Relaxed structures from a DFT study of one impact of a neutral 15 eV Ar atom on fluorinated monoclinic HfO2(-111), with 18.3 F per nm²; incident along the normal, aimed at a point 0.1 Å from the middle of the widest gap between the top atoms, on a line that passes 1.73 Å from F 1.0 Å above the top and 1.85 Å from F 0.3 Å above the top

They can include metastable forms, forms that only their symmetry keeps from distorting, and reference structures, such as a clean host or a free molecule. Many lattices were held, and may come from another functional. Learned potentials proposed many of the starting structures, and made any amorphous part.

A slab after an impact (48 F, 36 Hf and 48 O atoms), relaxed in r2SCAN with the first 45 atoms held:
132
Lattice="11.8704 0 0 -4.9449 11.0328 0 0 0 24.8" pbc="T T F"
F 9.338 1.95 2.002
F 3.736 5.632 2
F -1.868 9.308 2
F 6.496 1.331 2.55
F 0.893 5.012 2.549
F 7.156 8.689 2.55
F 2.478 2.905 2.79
F 8.741 6.584 2.793
F 3.136 10.257 2.793
F -0.059 2.375 2.91
F 6.208 6.051 2.912
F 0.603 9.726 2.913
F 7.902 3.656 3.112
F 2.297 7.333 3.113
F -3.308 11.009 3.113
F 10.588 0.273 3.436
F 4.982 3.952 3.436
F -0.624 7.63 3.437
O 4.238 0.622 3.831
Hf 9.644 2.478 3.787
O -1.368 4.301 3.831
Hf 4.039 6.155 3.787
O 4.898 7.978 3.832
Hf -1.566 9.832 3.787
Hf 6.326 0.195 4.047
Hf 0.721 3.875 4.045
Hf 6.986 7.552 4.046
Hf 3.796 2.488 4.232
Hf -1.809 6.166 4.234
Hf 4.457 9.844 4.234
F 8.348 0.873 4.5
F 2.743 4.551 4.499
F -2.862 8.229 4.502
Hf 0.484 0.349 4.714
Hf 6.749 4.027 4.713
Hf 1.144 7.705 4.713
F 1.806 2.053 4.871
O 5.873 2.157 4.941
F 8.072 5.729 4.874
O 0.267 5.835 4.941
F 2.467 9.407 4.875
O 6.533 9.512 4.942
O -0.677 2.062 5.205
O 5.588 5.74 5.205
O -0.017 9.419 5.206
O 8.497 3.228 5.456
O 2.891 6.912 5.456
O -2.717 10.578 5.463
O 3.807 2.909 6.183
O -1.793 6.588 6.175
O 4.469 10.259 6.172
O 6.596 0.213 6.488
O 0.996 3.885 6.496
O 7.261 7.547 6.474
O 0.206 0.251 6.824
O 6.478 3.921 6.827
O 0.864 7.603 6.826
Hf 5.478 1.986 7.122
Hf -0.1 5.652 7.096
Hf 6.17 9.321 7.085
O 4.198 0.423 7.285
Hf -0.296 2.315 7.304
O -1.406 4.1 7.284
Hf 5.963 5.985 7.296
O 4.873 7.774 7.279
Hf 0.365 9.677 7.319
O 9.616 1.675 7.514
Hf 8.531 3.464 7.509
O 4.013 5.363 7.5
Hf 2.919 7.155 7.521
O -1.573 9.03 7.546
Hf -2.684 10.818 7.526
Hf 8.341 0.107 7.711
Hf 2.757 3.804 7.749
Hf -2.867 7.477 7.72
O 1.761 1.846 7.992
O 8.026 5.521 7.999
O 2.401 9.211 7.998
O -3.969 9.248 8.332
O 7.23 1.898 8.381
O 1.637 5.587 8.368
O -1.192 6.521 8.648
O 5.105 10.206 8.634
O 4.449 2.876 8.688
O -0.285 2.559 9.352
O 5.972 6.171 9.354
O 0.421 10.005 9.385
O 2.605 0.016 9.641
O 8.851 3.674 9.641
O 3.31 7.441 9.594
O 2.334 3.62 9.882
O -3.255 7.292 9.871
F 0.776 7.446 9.929
O 3.058 10.952 9.862
F 0.166 0.043 9.975
Hf 1.458 1.763 10.078
Hf 7.715 5.435 10.092
Hf 2.126 9.113 10.133
F 6.407 3.685 10.236
F 6.174 8.546 10.345
F -0.141 4.887 10.357
F 5.499 1.335 10.56
Hf 7.629 1.893 10.647
Hf -1.203 6.958 10.587
Hf 5.12 10.61 10.575
Hf 4.356 3.318 10.71
Hf 1.877 5.623 10.744
Hf -3.66 9.273 10.772
O 9.675 1.457 10.94
O 3.936 5.236 10.928
O -1.572 8.844 10.949
Hf -1.419 3.315 11.117
Hf 4.829 7.012 11.072
Hf -0.76 10.694 11.117
F 3.166 1.781 11.408
F -2.383 5.475 11.403
F 3.931 9.176 11.418
F 0.338 2.164 11.709
F 6.623 5.94 11.705
F 0.992 9.522 11.739
F 2.587 7.202 11.833
F 8.356 3.308 11.963
F 0.123 6.556 12.014
F 6.432 10.194 12.026
F -2.877 10.703 11.976
F 7.358 0.864 12.221
F 1.761 4.493 12.257
F 8.089 8.146 12.289
F 5.227 3.202 12.406
F 4.448 0.091 12.933
F -1.094 3.81 12.906
F 4.995 7.375 12.916
